Relaxed surfaces of Nb2SnB (P63/mmc)

Miller indices refer to the conventional cell with roughly a = 3.3 Å, c = 14.1 Å. A slab's termination, or an adsorbate's site, needn't be the most stable one. Unless it was free, the lattice is the bulk crystal's, which may come from another functional.

A (0001) slab (2 B, 4 Nb and 2 Sn atoms), relaxed in r2SCAN with the first 3 atoms held:
8
Lattice="3.2861 0 0 -1.6431 2.8459 0 0 0 26.5352" pbc="T T F"
Sn 1.643 0.949 12.124
Nb 0 1.897 14.411
B 0 0 15.635
Nb 1.643 0.949 7.412
B 0 0 8.559
Nb 0 1.897 9.816
Nb 1.643 0.949 16.858
Sn 0 1.897 19.334

A (0001) slab with CO added as an adsorbate (6 B, 1 C, 12 Nb, 1 O and 6 Sn atoms), relaxed in r2SCAN with the first 15 atoms held:
26
Lattice="0 5.6917 0 -4.9292 2.8459 0 0 0 26.5352" pbc="T T F"
Sn -3.286 1.897 5.951
Sn 0 1.897 5.951
Sn -1.643 4.743 5.951
Nb -1.643 0.949 8.427
Nb -3.286 3.794 8.427
Nb 0 3.794 8.427
B 0 0 9.651
B -1.643 2.846 9.651
B -3.286 5.692 9.651
Nb -3.286 1.897 10.874
Nb 0 1.897 10.874
Nb -1.643 4.743 10.874
Sn -1.643 0.949 13.161
Sn -3.286 3.794 13.161
Sn 0 3.794 13.161
Nb -3.278 1.892 15.403
Nb -0.017 1.895 15.47
Nb -1.649 4.759 15.47
B -4.924 2.843 16.684
B -1.658 2.86 16.7
B -3.306 5.697 16.7
Nb -3.31 3.702 17.915
Nb -4.861 6.707 17.915
Nb -1.791 1.034 17.964
C -3.175 1.833 19.208
O -4.248 2.452 19.631

A (0001) slab with CO added as an adsorbate (6 B, 1 C, 12 Nb, 1 O and 6 Sn atoms), relaxed in r2SCAN with the first 15 atoms held:
26
Lattice="0 5.6917 0 -4.9292 2.8459 0 0 0 26.5352" pbc="T T F"
Sn -3.286 1.897 5.951
Sn 0 1.897 5.951
Sn -1.643 4.743 5.951
Nb -1.643 0.949 8.427
Nb -3.286 3.794 8.427
Nb 0 3.794 8.427
B 0 0 9.651
B -1.643 2.846 9.651
B -3.286 5.692 9.651
Nb -3.286 1.897 10.874
Nb 0 1.897 10.874
Nb -1.643 4.743 10.874
Sn -1.643 0.949 13.161
Sn -3.286 3.794 13.161
Sn 0 3.794 13.161
Nb -1.662 4.717 15.474
Nb -4.928 4.772 15.472
Nb -3.265 7.563 15.474
B -4.928 2.861 16.573
B -1.648 2.832 16.75
B -3.279 5.678 16.75
Nb -1.567 0.91 17.876
Nb -3.359 3.756 17.876
Nb -4.928 6.734 17.887
C -4.928 8.262 19.227
O -4.928 3.819 19.557
